Relaxed surfaces of Sc2TiIr5B2 (P4/mbm)

Miller indices refer to the conventional cell with roughly a = 9.4 Å, c = 3.2 Å. A slab's termination, or an adsorbate's site, needn't be the most stable one. Unless it was free, the lattice is the bulk crystal's, which may come from another functional.

A (100) slab with Ir2Sc2 beyond the crystal's formula (B4Ir12Sc6Ti2), relaxed in r2SCAN:
24
Lattice="3.1305 0 0 0 9.3249 0 0 0 25.6102" pbc="T T F"
Sc 0 1.534 7.599
Ir 1.565 3.891 7.865
Ir 1.565 8.731 8.484
Sc 0 6.373 8.768
B 0 3.591 9.227
Ir 1.565 2.055 9.906
Ti 0 9.285 10.37
Ir 1.565 4.705 10.47
Ir 1.565 7.301 11.18
B 0 5.781 11.616
Sc 0 3.038 12.118
Ir 1.565 0.644 12.485
Ir 1.565 5.306 13.126
Sc 0 7.7 13.492
B 0 1.119 13.994
Ir 1.565 2.638 14.43
Ir 1.565 0.043 15.141
Ti 0 4.623 15.241
Ir 1.565 6.717 15.704
B 0 8.253 16.383
Sc 0 1.711 16.842
Ir 1.565 4.069 17.126
Ir 1.565 8.554 17.745
Sc 0 6.197 18.011

A (100) slab with Ir7Sc6Ti beyond the crystal's formula (B10Ir32Sc16Ti6), relaxed in r2SCAN:
64
Lattice="3.1305 0 0 0 18.6497 0 0 0 30.2726" pbc="T T F"
Sc 0 12.4 7.589
Sc 0 3.16 7.846
Ir 1.565 10.046 7.871
Ir 1.565 14.537 8.489
Ir 1.565 5.225 8.554
Sc 0 7.573 8.781
Sc 0 16.8 8.905
B 0 10.351 9.227
Ir 1.565 2.532 9.927
Ir 1.565 11.885 9.907
Ir 1.565 0.013 10.384
Ti 0 4.61 10.446
Ti 0 13.977 10.371
Ir 1.565 9.237 10.482
Ir 1.565 6.637 11.211
Ir 1.565 16.002 11.156
B 0 17.628 11.412
B 0 8.15 11.581
Sc 0 1.62 12.145
Sc 0 10.925 12.107
Ir 1.565 3.992 12.54
Ir 1.565 13.318 12.48
Ir 1.565 8.657 13.134
Ir 1.565 18.021 13.074
Sc 0 6.286 13.528
Sc 0 15.646 13.453
B 0 3.529 14.021
B 0 12.866 13.95
Ir 1.565 2.017 14.507
Ir 1.565 11.354 14.464
Ti 0 0 15.136
Ti 0 9.325 15.136
Ir 1.565 14.001 15.099
Ir 1.565 4.649 15.174
Ir 1.565 7.296 15.809
Ir 1.565 16.633 15.765
B 0 5.784 16.323
B 0 15.12 16.252
Sc 0 12.364 16.745
Sc 0 3.004 16.819
Ir 1.565 9.993 17.139
Ir 1.565 0.628 17.199
Ir 1.565 14.658 17.733
Ir 1.565 5.332 17.793
Sc 0 17.03 18.127
Sc 0 7.725 18.166
B 0 10.5 18.692
B 0 1.021 18.861
Ir 1.565 2.648 19.117
Ir 1.565 12.013 19.061
Ir 1.565 9.413 19.791
Ti 0 14.039 19.827
Ti 0 4.672 19.902
Ir 1.565 18.637 19.888
Ir 1.565 16.118 20.345
Ir 1.565 6.764 20.366
B 0 8.299 21.045
Sc 0 1.85 21.368
Sc 0 11.077 21.492
Ir 1.565 13.425 21.719
Ir 1.565 4.113 21.783
Ir 1.565 8.603 22.402
Sc 0 15.489 22.426
Sc 0 6.25 22.684

A (100) slab with Ir5Sc6Ti beyond the crystal's formula (B10Ir30Sc16Ti6), relaxed in r2SCAN:
62
Lattice="6.261 0 0 0 9.3249 0 0 0 30.2726" pbc="T T F"
Sc 0 3.483 7.591
Sc 3.13 3.239 7.784
Ir 1.602 5.297 8.54
Ir 4.659 5.297 8.54
Sc 0 7.451 8.882
Sc 3.13 7.519 8.932
B 0 1.134 9.338
Ir 1.47 2.591 9.786
Ir 4.791 2.591 9.786
Ti 0 4.641 10.427
Ir 1.464 9.261 10.382
Ir 4.797 9.261 10.382
Ti 3.13 4.625 10.47
Ir 1.587 6.663 11.207
Ir 4.674 6.663 11.207
B 0 8.185 11.538
B 3.13 8.285 11.489
Sc 3.13 1.614 11.987
Sc 0 1.62 12.161
Ir 1.571 3.991 12.511
Ir 4.69 3.991 12.511
Ir 1.577 8.704 13.092
Ir 4.684 8.704 13.092
Sc 0 6.314 13.509
Sc 3.13 6.319 13.505
B 0 3.535 14.001
B 3.13 3.511 13.984
Ir 1.571 2.021 14.473
Ir 4.69 2.021 14.473
Ti 0 0 15.136
Ti 3.13 0 15.136
Ir 1.57 4.662 15.136
Ir 4.691 4.662 15.136
Ir 1.571 7.304 15.799
Ir 4.69 7.304 15.799
B 0 5.79 16.272
B 3.13 5.813 16.289
Sc 0 3.011 16.763
Sc 3.13 3.006 16.768
Ir 1.577 0.621 17.18
Ir 4.684 0.621 17.18
Ir 1.571 5.334 17.762
Ir 4.69 5.334 17.762
Sc 0 7.705 18.112
Sc 3.13 7.711 18.286
B 0 1.14 18.735
B 3.13 1.04 18.784
Ir 1.587 2.662 19.066
Ir 4.674 2.662 19.066
Ti 0 4.684 19.845
Ti 3.13 4.7 19.802
Ir 1.464 0.064 19.89
Ir 4.797 0.064 19.89
Ir 1.47 6.733 20.487
Ir 4.791 6.733 20.487
B 0 8.191 20.935
Sc 3.13 1.806 21.341
Sc 0 1.874 21.391
Ir 1.602 4.028 21.732
Ir 4.659 4.028 21.732
Sc 3.13 6.086 22.489
Sc 0 5.842 22.682

A (100) slab with B2Ir4Sc2 beyond the crystal's formula (B6Ir14Sc6Ti2), relaxed in r2SCAN:
28
Lattice="3.1305 0 0 0 9.3249 0 0 0 27.563" pbc="T T F"
Ir 1.565 6.547 7.835
B 0 7.856 8.007
Sc 0 1.866 8.379
Ir 1.565 4.146 8.843
Ir 1.565 9.02 8.983
Sc 0 6.346 10.022
B 0 3.608 10.204
Ir 1.565 2.026 10.737
Ti 0 9.262 11.236
Ir 1.565 4.625 11.537
Ir 1.565 7.264 12.208
B 0 5.73 12.701
Sc 0 2.946 13.038
Ir 1.565 0.578 13.367
Ir 1.565 5.241 14.196
Sc 0 7.608 14.525
B 0 1.068 14.862
Ir 1.565 2.601 15.355
Ir 1.565 9.287 16.026
Ti 0 4.599 16.327
Ir 1.565 6.689 16.826
B 0 8.27 17.359
Sc 0 1.684 17.541
Ir 1.565 4.357 18.58
Ir 1.565 8.809 18.72
Sc 0 6.529 19.184
B 0 3.194 19.556
Ir 1.565 1.885 19.728

A (100) slab with Ir5Sc4Ti beyond the crystal's formula (B4Ir15Sc8Ti3), relaxed in r2SCAN:
30
Lattice="3.1305 0 0 0 9.3249 0 0 0 30.2726" pbc="T T F"
Sc 0 3.102 7.86
Ir 1.565 5.18 8.556
Sc 0 7.435 8.937
Ir 1.565 2.494 9.936
Ir 1.565 9.297 10.395
Ti 0 4.577 10.452
Ir 1.565 6.64 11.185
B 0 8.27 11.429
Sc 0 1.598 12.14
Ir 1.565 3.985 12.523
Ir 1.565 8.68 13.087
Sc 0 6.311 13.484
B 0 3.528 14
Ir 1.565 2.019 14.495
Ti 0 0 15.136
Ir 1.565 4.662 15.136
Ir 1.565 7.306 15.778
B 0 5.797 16.273
Sc 0 3.013 16.789
Ir 1.565 0.645 17.185
Ir 1.565 5.34 17.75
Sc 0 7.727 18.132
B 0 1.055 18.843
Ir 1.565 2.685 19.088
Ti 0 4.748 19.821
Ir 1.565 0.028 19.878
Ir 1.565 6.831 20.336
Sc 0 1.89 21.336
Ir 1.565 4.145 21.716
Sc 0 6.223 22.413

A (100) slab with Ir9Sc6Ti beyond the crystal's formula (B10Ir34Sc16Ti6), relaxed in r2SCAN:
66
Lattice="6.261 0 0 0 9.3249 0 0 0 30.2726" pbc="T T F"
Sc 3.13 2.967 7.597
Sc 0 3.152 7.671
Ir 1.339 0.756 7.93
Ir 4.922 0.756 7.93
Ir 1.6 5.233 8.494
Ir 4.661 5.233 8.494
Sc 3.13 7.654 8.707
Sc 0 7.562 8.837
B 3.13 1.001 9.135
Ir 1.58 2.574 9.922
Ir 4.681 2.574 9.922
Ti 0 4.645 10.37
Ti 3.13 4.626 10.36
Ir 1.591 9.276 10.464
Ir 4.67 9.276 10.464
Ir 1.559 6.657 11.176
Ir 4.702 6.657 11.176
B 0 8.222 11.52
B 3.13 8.215 11.514
Sc 0 1.619 12.096
Sc 3.13 1.625 12.123
Ir 1.563 4 12.5
Ir 4.698 4 12.5
Ir 1.556 8.664 13.119
Ir 4.705 8.664 13.119
Sc 0 6.295 13.487
Sc 3.13 6.302 13.486
B 0 3.54 13.97
B 3.13 3.546 13.973
Ir 1.565 2.026 14.479
Ir 4.696 2.026 14.479
Ti 0 0 15.136
Ti 3.13 0 15.136
Ir 1.566 4.662 15.136
Ir 4.695 4.662 15.136
Ir 1.565 7.299 15.793
Ir 4.696 7.299 15.793
B 0 5.785 16.303
B 3.13 5.779 16.3
Sc 0 3.03 16.786
Sc 3.13 3.023 16.787
Ir 1.556 0.66 17.154
Ir 4.705 0.66 17.154
Ir 1.563 5.325 17.772
Ir 4.698 5.325 17.772
Sc 3.13 7.7 18.15
Sc 0 7.706 18.177
B 0 1.103 18.752
B 3.13 1.11 18.759
Ir 1.559 2.668 19.097
Ir 4.702 2.668 19.097
Ir 1.591 0.049 19.809
Ir 4.67 0.049 19.809
Ti 0 4.68 19.902
Ti 3.13 4.699 19.912
Ir 1.58 6.751 20.35
Ir 4.681 6.751 20.35
B 3.13 8.324 21.138
Sc 0 1.763 21.436
Sc 3.13 1.671 21.566
Ir 1.6 4.092 21.779
Ir 4.661 4.092 21.779
Ir 1.339 8.568 22.343
Ir 4.922 8.568 22.343
Sc 0 6.173 22.602
Sc 3.13 6.358 22.675

A (100) slab with Ir2Sc4 beyond the crystal's formula (B8Ir22Sc12Ti4), relaxed in r2SCAN:
46
Lattice="3.1305 0 0 0 18.6497 0 0 0 25.6102" pbc="T T F"
Sc 0 1.035 7.484
Sc 0 10.919 7.576
Ir 1.565 13.231 7.876
Ir 1.565 8.801 8.469
Ir 1.565 17.927 8.571
Sc 0 15.667 8.745
Sc 0 6.583 8.843
B 0 12.951 9.252
Ir 1.565 2.096 9.507
B 0 3.501 9.482
Ir 1.565 11.428 9.919
Ir 1.565 4.695 10.265
Ti 0 9.36 10.369
Ti 0 0.033 10.465
Ir 1.565 14.074 10.502
Ir 1.565 7.289 11.132
Ir 1.565 16.676 11.249
B 0 5.803 11.566
B 0 15.166 11.609
Sc 0 3.014 12.106
Sc 0 12.392 12.125
Ir 1.565 9.981 12.465
Ir 1.565 0.6 12.602
Ir 1.565 5.245 13.009
Ir 1.565 14.672 13.169
Sc 0 7.716 13.452
Sc 0 17.027 13.545
B 0 10.461 13.991
B 0 1.148 14.079
Ir 1.565 2.642 14.43
Ir 1.565 11.975 14.418
Ir 1.565 9.369 15.102
Ti 0 4.692 15.175
Ti 0 13.948 15.201
Ir 1.565 0.078 15.396
Ir 1.565 6.728 15.633
Ir 1.565 16.08 16.006
B 0 17.463 16.159
B 0 8.257 16.338
Sc 0 1.949 16.774
Sc 0 10.973 16.886
Ir 1.565 4.144 17.084
Ir 1.565 13.26 17.103
Ir 1.565 8.534 17.707
Sc 0 6.222 18.002
Sc 0 15.092 18.083

A (100) slab with Sc2 beyond the crystal's formula (B12Ir30Sc14Ti6), relaxed in r2SCAN:
62
Lattice="3.1305 0 0 0 18.6497 0 0 0 30.2726" pbc="T T F"
Sc 0 12.429 7.564
Ir 1.565 10.015 7.923
Ir 1.565 14.498 8.493
Sc 0 7.85 8.836
Sc 0 16.712 8.83
B 0 10.458 9.255
B 0 1.227 9.642
Ir 1.565 11.915 9.938
Ir 1.565 2.564 10.009
Ir 1.565 18.523 10.287
Ti 0 4.676 10.358
Ti 0 13.966 10.399
Ir 1.565 9.281 10.516
Ir 1.565 6.644 11.055
Ir 1.565 15.976 11.195
B 0 17.479 11.542
B 0 8.18 11.597
Sc 0 10.95 12.148
Sc 0 1.592 12.157
Ir 1.565 4.025 12.453
Ir 1.565 13.326 12.535
Ir 1.565 8.631 13.128
Ir 1.565 18.024 13.074
Sc 0 6.281 13.464
Sc 0 15.613 13.502
B 0 3.548 13.965
B 0 12.861 13.996
Ir 1.565 2.031 14.461
Ir 1.565 11.354 14.504
Ti 0 0 15.136
Ir 1.565 4.658 15.105
Ti 0 9.325 15.136
Ir 1.565 13.992 15.167
Ir 1.565 7.295 15.769
Ir 1.565 16.619 15.812
B 0 5.789 16.276
B 0 15.102 16.307
Sc 0 3.036 16.771
Sc 0 12.368 16.808
Ir 1.565 10.019 17.145
Ir 1.565 0.626 17.199
Ir 1.565 5.324 17.737
Ir 1.565 14.624 17.819
Sc 0 7.699 18.124
Sc 0 17.057 18.116
B 0 1.17 18.731
B 0 10.469 18.675
Ir 1.565 2.674 19.077
Ir 1.565 12.005 19.217
Ir 1.565 9.368 19.757
Ti 0 4.684 19.874
Ti 0 13.974 19.915
Ir 1.565 0.126 19.985
Ir 1.565 6.734 20.335
Ir 1.565 16.085 20.263
B 0 17.423 20.631
B 0 8.191 21.018
Sc 0 1.937 21.442
Sc 0 10.8 21.436
Ir 1.565 4.152 21.78
Ir 1.565 8.634 22.349
Sc 0 6.221 22.708

A (100) slab with Ir7Sc4Ti beyond the crystal's formula (B10Ir32Sc14Ti6), relaxed in r2SCAN:
62
Lattice="3.1305 0 0 0 18.6497 0 0 0 30.2726" pbc="T T F"
Sc 0 12.423 7.612
Ir 1.565 10.061 7.891
Ir 1.565 14.556 8.503
Ir 1.565 5.43 8.626
Sc 0 7.628 8.844
Sc 0 16.855 8.924
B 0 10.381 9.248
Ir 1.565 11.908 9.921
Ir 1.565 2.565 10.011
Ti 0 4.509 10.341
Ti 0 14.006 10.384
Ir 1.565 18.644 10.393
Ir 1.565 9.271 10.508
Ir 1.565 6.643 11.183
Ir 1.565 16.011 11.18
B 0 17.658 11.454
B 0 8.132 11.576
Sc 0 1.642 12.095
Sc 0 10.937 12.13
Ir 1.565 4.009 12.524
Ir 1.565 13.325 12.493
Ir 1.565 8.639 13.129
Ir 1.565 18.021 13.101
Sc 0 6.268 13.494
Sc 0 15.652 13.477
B 0 3.531 13.99
B 0 12.876 13.968
Ir 1.565 2.027 14.488
Ir 1.565 11.351 14.47
Ti 0 0 15.136
Ti 0 9.325 15.136
Ir 1.565 13.993 15.114
Ir 1.565 4.657 15.158
Ir 1.565 7.299 15.802
Ir 1.565 16.623 15.785
B 0 5.774 16.305
B 0 15.119 16.283
Sc 0 2.998 16.796
Sc 0 12.382 16.779
Ir 1.565 10.011 17.144
Ir 1.565 0.628 17.172
Ir 1.565 14.64 17.748
Ir 1.565 5.325 17.78
Sc 0 7.712 18.143
Sc 0 17.008 18.178
B 0 10.518 18.697
B 0 0.992 18.819
Ir 1.565 2.638 19.093
Ir 1.565 12.006 19.09
Ir 1.565 9.379 19.765
Ir 1.565 0.006 19.879
Ti 0 4.644 19.889
Ti 0 14.141 19.931
Ir 1.565 16.084 20.261
Ir 1.565 6.742 20.351
B 0 8.268 21.024
Sc 0 1.795 21.348
Sc 0 11.022 21.428
Ir 1.565 13.22 21.647
Ir 1.565 4.093 21.77
Ir 1.565 8.589 22.382
Sc 0 6.226 22.661

A (100) slab with IrTi beyond the crystal's formula (B10Ir26Sc10Ti6), relaxed in r2SCAN:
52
Lattice="6.261 0 0 0 9.3249 0 0 0 27.502" pbc="T T F"
Sc 0 7.599 7.793
B 3.13 1.196 8.186
Ir 1.637 2.607 8.702
Ir 4.624 2.607 8.702
Ti 0 4.52 8.995
Ti 3.13 4.634 8.964
Ir 1.701 9.217 9.032
Ir 4.56 9.217 9.032
Ir 1.519 6.584 9.774
Ir 4.742 6.584 9.774
B 3.13 8.029 10.07
B 0 8.236 10.166
Sc 0 1.537 10.665
Sc 3.13 1.631 10.82
Ir 1.563 4.009 11.122
Ir 4.698 4.009 11.122
Ir 1.582 8.628 11.72
Ir 4.679 8.628 11.72
Sc 0 6.283 12.087
Sc 3.13 6.268 12.103
B 0 3.523 12.577
B 3.13 3.546 12.619
Ir 1.553 2.027 13.103
Ir 4.708 2.027 13.103
Ti 0 0 13.751
Ti 3.13 0 13.751
Ir 1.552 4.662 13.751
Ir 4.709 4.662 13.751
Ir 1.553 7.298 14.399
Ir 4.708 7.298 14.399
B 0 5.802 14.925
B 3.13 5.779 14.883
Sc 0 3.042 15.415
Sc 3.13 3.057 15.399
Ir 1.582 0.697 15.782
Ir 4.679 0.697 15.782
Ir 1.563 5.315 16.38
Ir 4.698 5.315 16.38
Sc 3.13 7.694 16.682
Sc 0 7.787 16.837
B 0 1.089 17.336
B 3.13 1.296 17.432
Ir 1.519 2.74 17.728
Ir 4.742 2.74 17.728
Ir 1.701 0.108 18.47
Ir 4.56 0.108 18.47
Ti 3.13 4.69 18.538
Ti 0 4.805 18.507
Ir 1.637 6.718 18.8
Ir 4.624 6.718 18.8
B 3.13 8.129 19.316
Sc 0 1.726 19.709

A (100) slab with B2Ir6Ti2 beyond the crystal's formula (B10Ir26Sc8Ti6), relaxed in r2SCAN:
50
Lattice="6.261 0 0 0 9.3249 0 0 0 26.4887" pbc="T T F"
B 0 1.236 7.737
Ir 1.509 2.627 8.218
Ir 4.752 2.627 8.218
Ti 0 4.649 8.475
Ti 3.13 4.597 8.463
Ir 1.444 9.197 8.546
Ir 4.817 9.197 8.546
B 3.13 7.902 8.663
Ir 1.599 6.569 9.314
Ir 4.662 6.569 9.314
B 0 8.061 9.605
Sc 3.13 1.472 10.146
Sc 0 1.606 10.317
Ir 1.573 4.003 10.62
Ir 4.688 4.003 10.62
Ir 1.528 8.65 11.248
Ir 4.733 8.65 11.248
Sc 0 6.283 11.623
Sc 3.13 6.327 11.569
B 3.13 3.52 12.061
B 0 3.552 12.101
Ir 1.585 2.03 12.601
Ir 4.676 2.03 12.601
Ti 0 0 13.244
Ti 3.13 0 13.244
Ir 1.59 4.662 13.244
Ir 4.671 4.662 13.244
Ir 1.585 7.295 13.888
Ir 4.676 7.295 13.888
B 0 5.773 14.388
B 3.13 5.805 14.428
Sc 0 3.042 14.865
Sc 3.13 2.998 14.919
Ir 1.528 0.674 15.241
Ir 4.733 0.674 15.241
Ir 1.573 5.322 15.868
Ir 4.688 5.322 15.868
Sc 0 7.719 16.172
Sc 3.13 7.853 16.342
B 0 1.264 16.884
Ir 1.599 2.756 17.174
Ir 4.662 2.756 17.174
B 3.13 1.422 17.825
Ir 1.444 0.128 17.943
Ir 4.817 0.128 17.943
Ti 0 4.675 18.013
Ti 3.13 4.727 18.026
Ir 1.509 6.698 18.271
Ir 4.752 6.698 18.271
B 0 8.089 18.751
